Relaxed crystal structures

CoSbTe (P213), relaxed in r2SCAN+rVV10:
{"group": "P2_13", "cell": {"a": 6.225}, "sites": [["Co", "4a", 0.0004, 0.0004, 0.0004], ["Sb", "4a", 0.3688, 0.3688, 0.3688], ["Te", "4a", 0.63, 0.63, 0.63]]}
